Relaxed structures from a DFT study of Al(CH3CH(CH2)CH3)(Me-amd) adsorbed on Al/Sc-terminated Al3Sc(111)

They can include metastable forms and reference structures, such as a clean host or a free molecule. Learned potentials proposed many of the starting structures, and made any amorphous part.

A slab (Al85C8H18N2Sc28), relaxed in rev-vdW-DF2 with the first 56 atoms held:
141
Lattice="15.3199 0 0 -7.66 13.2674 0 0 0 27.5" pbc="T T F"
Sc 0 0 6
Al 7.66 0 6
Al 2.736 0.948 6
Al 10.396 0.948 6
Sc 5.471 1.895 6
Al 13.131 1.895 6
Al 0.547 2.843 6
Al 8.207 2.843 6
Al 3.283 3.791 6
Sc 10.943 3.791 6
Al -1.641 4.738 6
Al 6.019 4.738 6
Sc 1.094 5.686 6
Al 8.754 5.686 6
Al -3.83 6.634 6
Al 3.83 6.634 6
Al -1.094 7.581 6
Sc 6.566 7.581 6
Al 1.641 8.529 6
Al 9.301 8.529 6
Sc -3.283 9.477 6
Al 4.377 9.477 6
Al -0.547 10.424 6
Al 7.113 10.424 6
Al -5.471 11.372 6
Sc 2.189 11.372 6
Al -2.736 12.32 6
Al 4.924 12.32 6
Al 6.019 0.316 8.364
Al 13.678 0.316 8.364
Al 1.094 1.264 8.364
Sc 8.754 1.264 8.364
Al 3.83 2.211 8.364
Al 11.49 2.211 8.364
Sc -1.094 3.159 8.364
Al 6.566 3.159 8.364
Al 1.641 4.107 8.364
Al 9.301 4.107 8.364
Sc 4.377 5.054 8.364
Al 12.037 5.054 8.364
Al -0.547 6.002 8.364
Al 7.113 6.002 8.364
Al 2.189 6.95 8.364
Sc 9.848 6.95 8.364
Al -2.736 7.897 8.364
Al 4.924 7.897 8.364
Sc 0 8.845 8.364
Al 7.66 8.845 8.364
Al -4.924 9.793 8.364
Al 2.736 9.793 8.364
Al -2.189 10.74 8.364
Sc 5.471 10.74 8.364
Al 0.547 11.688 8.364
Al 8.207 11.688 8.364
Sc -4.377 12.636 8.364
Al 3.283 12.636 8.364
Sc 12.039 0.623 10.737
Sc 2.181 2.53 10.721
Sc 7.664 4.425 10.717
Al 2.74 5.35 10.735
Sc -2.188 6.318 10.726
Al 0.534 7.289 10.746
Sc 8.775 10.123 10.701
Sc -1.086 12.004 10.727
Al 4.366 0.616 10.786
Al -0.562 1.604 10.77
Al 7.135 1.573 10.774
Al 9.831 2.503 10.779
Al 4.905 3.49 10.773
Al 12.606 3.467 10.777
Al -0.043 4.39 10.751
Al 10.387 5.408 10.779
Al 5.466 6.301 10.818
Al 8.232 7.279 10.786
Al -4.391 8.191 10.78
Sc 3.299 8.2 10.802
Al -1.599 9.156 10.784
Al 6.022 9.193 10.811
Al 1.085 10.086 10.768
Al -3.827 11.095 10.777
Al 3.858 11.056 10.752
Al 6.558 11.989 10.773
Al -5.971 12.957 10.778
Al 1.63 12.987 10.774
Sc 1.043 5.672 13.008
Sc 2.199 11.372 13.049
Sc 0.013 0.027 13.059
Sc 5.481 1.897 13.097
Sc 10.949 3.791 13.071
Al 6.055 4.731 13.117
Sc -3.277 9.49 13.065
Al 8.232 2.823 13.209
Al 3.254 3.813 13.197
Al 8.818 5.71 13.218
Sc 6.565 7.642 13.218
Al 9.344 8.525 13.189
Al 1.562 8.555 13.168
Al 7.166 10.511 13.16
Al 7.687 0.017 13.273
Al 2.749 0.946 13.261
Al 10.384 0.95 13.276
Al 13.139 1.91 13.266
Al 0.514 2.854 13.25
Al -1.648 4.717 13.257
Al -3.838 6.648 13.267
Al 3.726 6.566 13.305
Al -1.097 7.604 13.264
Al 4.433 9.51 13.29
Al -0.542 10.418 13.275
Al -5.446 11.41 13.262
Al -2.743 12.335 13.268
Al 4.937 12.283 13.253
N 4.106 7.028 15.191
C 5.002 8.258 15.186
N 6.339 7.685 15.393
H 5.584 2.71 15.474
Al 5.697 5.871 15.472
H 2.452 6.041 16.018
H 2.264 7.811 15.968
H 7.52 9.348 16.044
H 3.598 9.691 16.045
C 2.986 6.996 16.15
H 5.293 10.197 16.104
C 4.625 9.33 16.2
H 8.229 7.74 16.273
C 7.287 8.306 16.321
H 3.493 3.845 16.369
C 5.878 2.443 16.513
H 6.975 2.366 16.532
H 5.449 1.458 16.75
C 6.008 4.901 17.178
H 3.327 7.05 17.198
H 4.705 8.948 17.234
H 7.108 4.812 17.269
C 3.831 3.603 17.394
H 6.926 8.29 17.365
C 5.357 3.532 17.454
H 3.373 2.64 17.666
H 5.705 5.613 17.972
H 3.435 4.373 18.074
H 5.635 3.225 18.482

A slab (Al85C8H18N2Sc28), relaxed in rev-vdW-DF2 with the first 56 atoms held:
141
Lattice="15.3199 0 0 -7.66 13.2674 0 0 0 27.5" pbc="T T F"
Sc 0 0 6
Al 7.66 0 6
Al 2.736 0.948 6
Al 10.396 0.948 6
Sc 5.471 1.895 6
Al 13.131 1.895 6
Al 0.547 2.843 6
Al 8.207 2.843 6
Al 3.283 3.791 6
Sc 10.943 3.791 6
Al -1.641 4.738 6
Al 6.019 4.738 6
Sc 1.094 5.686 6
Al 8.754 5.686 6
Al -3.83 6.634 6
Al 3.83 6.634 6
Al -1.094 7.581 6
Sc 6.566 7.581 6
Al 1.641 8.529 6
Al 9.301 8.529 6
Sc -3.283 9.477 6
Al 4.377 9.477 6
Al -0.547 10.424 6
Al 7.113 10.424 6
Al -5.471 11.372 6
Sc 2.189 11.372 6
Al -2.736 12.32 6
Al 4.924 12.32 6
Al 6.019 0.316 8.364
Al 13.678 0.316 8.364
Al 1.094 1.264 8.364
Sc 8.754 1.264 8.364
Al 3.83 2.211 8.364
Al 11.49 2.211 8.364
Sc -1.094 3.159 8.364
Al 6.566 3.159 8.364
Al 1.641 4.107 8.364
Al 9.301 4.107 8.364
Sc 4.377 5.054 8.364
Al 12.037 5.054 8.364
Al -0.547 6.002 8.364
Al 7.113 6.002 8.364
Al 2.189 6.95 8.364
Sc 9.848 6.95 8.364
Al -2.736 7.897 8.364
Al 4.924 7.897 8.364
Sc 0 8.845 8.364
Al 7.66 8.845 8.364
Al -4.924 9.793 8.364
Al 2.736 9.793 8.364
Al -2.189 10.74 8.364
Sc 5.471 10.74 8.364
Al 0.547 11.688 8.364
Al 8.207 11.688 8.364
Sc -4.377 12.636 8.364
Al 3.283 12.636 8.364
Sc 12.042 0.627 10.705
Sc 2.191 2.531 10.72
Sc 7.656 4.428 10.713
Sc -2.182 6.333 10.71
Sc 3.286 8.218 10.725
Sc 8.758 10.109 10.722
Sc -1.098 12.005 10.716
Al 4.356 0.612 10.779
Al -0.546 1.606 10.761
Al 7.149 1.574 10.777
Al 9.848 2.524 10.816
Al 4.912 3.505 10.775
Al 12.598 3.478 10.827
Al -0.02 4.404 10.778
Al 2.77 5.371 10.779
Al 10.402 5.372 10.816
Al 5.449 6.3 10.78
Al 0.544 7.302 10.776
Al 8.246 7.262 10.781
Al -4.399 8.188 10.788
Al -1.604 9.163 10.783
Al 6.011 9.193 10.778
Al 1.077 10.091 10.786
Al 3.86 11.05 10.778
Al -3.838 11.084 10.778
Al 6.553 11.981 10.777
Al -5.985 12.946 10.78
Al 1.63 12.971 10.76
Sc 0.005 0.005 13.068
Sc 5.465 1.9 13.064
Sc 1.101 5.698 13.064
Sc 6.563 7.592 13.066
Sc -3.278 9.486 13.07
Sc 2.195 11.388 13.085
Al 7.66 0.021 13.227
Al 10.365 0.943 13.156
Al 13.174 1.893 13.187
Al 8.174 2.813 13.185
Al 0.54 2.856 13.228
Al -1.607 4.754 13.193
Al 8.75 5.744 13.198
Al -3.84 6.668 13.228
Al 4.939 12.317 13.21
Al 2.743 0.936 13.258
Al 3.293 3.815 13.262
Sc 10.947 3.788 13.318
Al 6.001 4.752 13.262
Al 3.836 6.623 13.262
Al -1.079 7.609 13.262
Al 1.631 8.547 13.271
Al 9.308 8.527 13.268
Al 4.393 9.509 13.269
Al -0.538 10.418 13.265
Al 7.097 10.436 13.26
Al -5.457 11.396 13.26
Al -2.753 12.33 13.258
Al 11.698 1.849 15.51
H 2.471 12.363 15.53
N 10.881 3.653 15.768
H 8.786 3.579 15.908
H 8.746 1.035 16.219
H -0.476 4.035 16.198
H 9.453 5.198 16.191
N 12.942 3.121 16.394
C 9.624 4.121 16.367
C 12.048 4.082 16.378
H 11.538 6.165 16.508
C 2.507 12.686 16.601
H -0.478 2.34 16.733
H 4.654 13.004 16.718
C 11.384 0.337 16.767
C -1.007 3.298 16.826
H -2.064 5.794 16.824
H 0.326 12.787 16.753
C 8.867 0.167 16.889
C -3.095 5.443 16.968
H 3.527 10.851 17.197
H 1.749 10.755 17.291
C 2.616 11.416 17.449
H 9.603 3.928 17.455
H 11.366 0.775 17.786
H 8.862 0.537 17.928
H -0.955 3.626 17.877
H 12.027 5.413 18.053
H 2.661 11.671 18.521

A slab (Al85C8H18N2Sc28), relaxed in rev-vdW-DF2 with the first 56 atoms held:
141
Lattice="15.3199 0 0 -7.66 13.2674 0 0 0 27.5" pbc="T T F"
Sc 0 0 6
Al 7.66 0 6
Al 2.736 0.948 6
Al 10.396 0.948 6
Sc 5.471 1.895 6
Al 13.131 1.895 6
Al 0.547 2.843 6
Al 8.207 2.843 6
Al 3.283 3.791 6
Sc 10.943 3.791 6
Al -1.641 4.738 6
Al 6.019 4.738 6
Sc 1.094 5.686 6
Al 8.754 5.686 6
Al -3.83 6.634 6
Al 3.83 6.634 6
Al -1.094 7.581 6
Sc 6.566 7.581 6
Al 1.641 8.529 6
Al 9.301 8.529 6
Sc -3.283 9.477 6
Al 4.377 9.477 6
Al -0.547 10.424 6
Al 7.113 10.424 6
Al -5.471 11.372 6
Sc 2.189 11.372 6
Al -2.736 12.32 6
Al 4.924 12.32 6
Al 6.019 0.316 8.364
Al 13.678 0.316 8.364
Al 1.094 1.264 8.364
Sc 8.754 1.264 8.364
Al 3.83 2.211 8.364
Al 11.49 2.211 8.364
Sc -1.094 3.159 8.364
Al 6.566 3.159 8.364
Al 1.641 4.107 8.364
Al 9.301 4.107 8.364
Sc 4.377 5.054 8.364
Al 12.037 5.054 8.364
Al -0.547 6.002 8.364
Al 7.113 6.002 8.364
Al 2.189 6.95 8.364
Sc 9.848 6.95 8.364
Al -2.736 7.897 8.364
Al 4.924 7.897 8.364
Sc 0 8.845 8.364
Al 7.66 8.845 8.364
Al -4.924 9.793 8.364
Al 2.736 9.793 8.364
Al -2.189 10.74 8.364
Sc 5.471 10.74 8.364
Al 0.547 11.688 8.364
Al 8.207 11.688 8.364
Sc -4.377 12.636 8.364
Al 3.283 12.636 8.364
Sc 12.039 0.631 10.719
Sc 2.193 2.522 10.71
Sc 7.659 4.424 10.721
Sc -2.191 6.319 10.702
Sc 3.291 8.22 10.715
Sc 8.759 10.11 10.723
Sc -1.09 12.006 10.72
Al 4.362 0.606 10.779
Al -0.556 1.613 10.784
Al 7.15 1.575 10.782
Al 9.829 2.509 10.789
Al 4.917 3.505 10.772
Al 12.596 3.463 10.759
Al -0.004 4.416 10.82
Al 2.74 5.374 10.811
Al 10.388 5.386 10.775
Al 5.447 6.292 10.788
Al 0.549 7.275 10.813
Al 8.245 7.26 10.784
Al -4.397 8.192 10.778
Al -1.606 9.159 10.767
Al 6.016 9.191 10.777
Al 1.075 10.084 10.781
Al -3.836 11.082 10.774
Al 3.869 11.055 10.779
Al 6.552 11.981 10.78
Al -5.984 12.944 10.78
Al 1.635 12.98 10.778
Sc 5.481 1.895 13.065
Sc 10.949 3.798 13.11
Al -1.655 4.732 13.146
Sc 6.576 7.587 13.07
Sc -3.277 9.482 13.062
Sc 2.194 11.377 13.066
Sc -7.655 13.262 13.071
Al 10.381 0.951 13.25
Al 13.151 1.907 13.229
Al 0.535 2.811 13.216
Al 3.336 3.795 13.175
Al 3.871 6.626 13.219
Al -3.829 6.653 13.211
Al -1.111 7.612 13.201
Al 1.635 8.562 13.206
Al -0.537 10.41 13.236
Al 7.676 0.02 13.261
Al 2.748 0.93 13.259
Al 8.217 2.831 13.26
Al 6.014 4.746 13.268
Sc 1.1 5.688 13.295
Al 8.771 5.713 13.252
Al 9.316 8.514 13.265
Al 4.395 9.497 13.262
Al 7.102 10.431 13.259
Al -5.453 11.388 13.263
Al -2.744 12.325 13.261
Al 4.933 12.303 13.26
H 11.242 4.528 15.417
Al -0.914 5.576 15.563
N 1.065 5.627 15.744
H 1.856 3.69 15.913
H 3.067 4.967 16.147
H 11.459 2.906 16.187
C 2.019 4.685 16.348
C 0.962 6.866 16.347
N -0.284 7.287 16.34
H -0.145 9.404 16.28
C 11.184 3.955 16.372
H 3.05 7.344 16.43
H -3.501 6.642 16.628
H -1.767 8.732 16.559
H 10.134 3.992 16.702
H -1.494 3.408 16.782
C -0.701 8.6 16.79
C -1.717 4.467 17.012
C 2.121 7.571 16.971
H 1.965 8.657 16.976
H 1.87 4.612 17.44
C 12.119 4.621 17.386
C 11.736 6.09 17.583
H -1.098 4.726 17.895
H 10.697 6.197 17.931
H -0.566 8.71 17.879
H 2.243 7.239 18.017
H -2.925 6.582 18.316
H 11.953 4.101 18.351

A slab (Al85C8H18N2Sc28), relaxed in rev-vdW-DF2 with the first 56 atoms held:
141
Lattice="15.3199 0 0 -7.66 13.2674 0 0 0 27.5" pbc="T T F"
Sc 0 0 6
Al 7.66 0 6
Al 2.736 0.948 6
Al 10.396 0.948 6
Sc 5.471 1.895 6
Al 13.131 1.895 6
Al 0.547 2.843 6
Al 8.207 2.843 6
Al 3.283 3.791 6
Sc 10.943 3.791 6
Al -1.641 4.738 6
Al 6.019 4.738 6
Sc 1.094 5.686 6
Al 8.754 5.686 6
Al -3.83 6.634 6
Al 3.83 6.634 6
Al -1.094 7.581 6
Sc 6.566 7.581 6
Al 1.641 8.529 6
Al 9.301 8.529 6
Sc -3.283 9.477 6
Al 4.377 9.477 6
Al -0.547 10.424 6
Al 7.113 10.424 6
Al -5.471 11.372 6
Sc 2.189 11.372 6
Al -2.736 12.32 6
Al 4.924 12.32 6
Al 6.019 0.316 8.364
Al 13.678 0.316 8.364
Al 1.094 1.264 8.364
Sc 8.754 1.264 8.364
Al 3.83 2.211 8.364
Al 11.49 2.211 8.364
Sc -1.094 3.159 8.364
Al 6.566 3.159 8.364
Al 1.641 4.107 8.364
Al 9.301 4.107 8.364
Sc 4.377 5.054 8.364
Al 12.037 5.054 8.364
Al -0.547 6.002 8.364
Al 7.113 6.002 8.364
Al 2.189 6.95 8.364
Sc 9.848 6.95 8.364
Al -2.736 7.897 8.364
Al 4.924 7.897 8.364
Sc 0 8.845 8.364
Al 7.66 8.845 8.364
Al -4.924 9.793 8.364
Al 2.736 9.793 8.364
Al -2.189 10.74 8.364
Sc 5.471 10.74 8.364
Al 0.547 11.688 8.364
Al 8.207 11.688 8.364
Sc -4.377 12.636 8.364
Al 3.283 12.636 8.364
Sc 12.041 0.636 10.72
Sc 2.185 2.533 10.715
Sc 7.666 4.44 10.703
Sc -2.186 6.323 10.724
Sc 3.286 8.215 10.722
Sc 8.753 10.112 10.721
Sc -1.091 12.001 10.716
Al 4.374 0.625 10.817
Al -0.559 1.61 10.775
Al 7.126 1.584 10.822
Al 9.831 2.51 10.772
Al 4.93 3.48 10.811
Al 12.62 3.476 10.777
Al -0.023 4.405 10.78
Al 2.774 5.368 10.781
Al 10.392 5.408 10.774
Al 5.449 6.295 10.784
Al 0.539 7.299 10.779
Al 8.244 7.27 10.78
Al -4.393 8.197 10.779
Al -1.608 9.155 10.777
Al 6.011 9.19 10.777
Al 1.084 10.089 10.775
Al -3.842 11.088 10.775
Al 3.864 11.051 10.785
Al 6.546 11.984 10.78
Al -5.984 12.946 10.777
Al 1.647 12.977 10.761
Sc 15.315 0.004 13.065
Sc 10.95 3.801 13.059
Sc 1.091 5.697 13.067
Sc 6.569 7.591 13.067
Sc -3.282 9.48 13.07
Sc 2.189 11.377 13.08
Al 7.704 0.008 13.159
Al 2.708 0.913 13.176
Al 10.391 0.962 13.234
Al 8.246 2.866 13.171
Al 3.277 3.852 13.199
Al 6.01 4.775 13.217
Al -0.54 10.407 13.202
Al -2.77 12.307 13.222
Sc 5.475 1.9 13.302
Al 13.142 1.919 13.262
Al 0.53 2.856 13.262
Al -1.637 4.727 13.26
Al 8.767 5.712 13.26
Al 3.835 6.633 13.268
Al 11.476 6.645 13.263
Al -1.08 7.609 13.265
Al 1.624 8.539 13.26
Al 9.309 8.517 13.258
Al 4.39 9.501 13.265
Al 7.094 10.436 13.259
Al -5.467 11.388 13.258
Al 4.929 12.309 13.263
Al 6.526 0.176 15.536
N 5.42 1.823 15.742
H 3.393 1.311 15.926
H 3.698 3.047 16.131
C 4.099 2.041 16.347
H 9.209 2.97 16.264
H -1.558 11.018 16.297
H 1.38 12.177 16.319
N 7.54 1.667 16.382
C 6.488 2.452 16.355
H 0.964 10.458 16.499
H 5.551 4.377 16.563
H 9.565 1.28 16.693
H 7.333 4.389 16.682
C 8.847 2.098 16.837
C -1.37 11.965 16.837
C 6.423 3.826 16.937
C 1.098 11.403 17.055
H 4.131 1.896 17.442
H -2.295 12.171 17.409
H 1.947 11.271 17.744
C -0.187 11.768 17.805
H 8.83 2.363 17.908
H 6.365 3.771 18.037
H -0.009 12.721 18.34
H -0.69 9.727 18.366
C -0.507 10.698 18.856
H -1.41 10.96 19.427
H 0.323 10.567 19.568
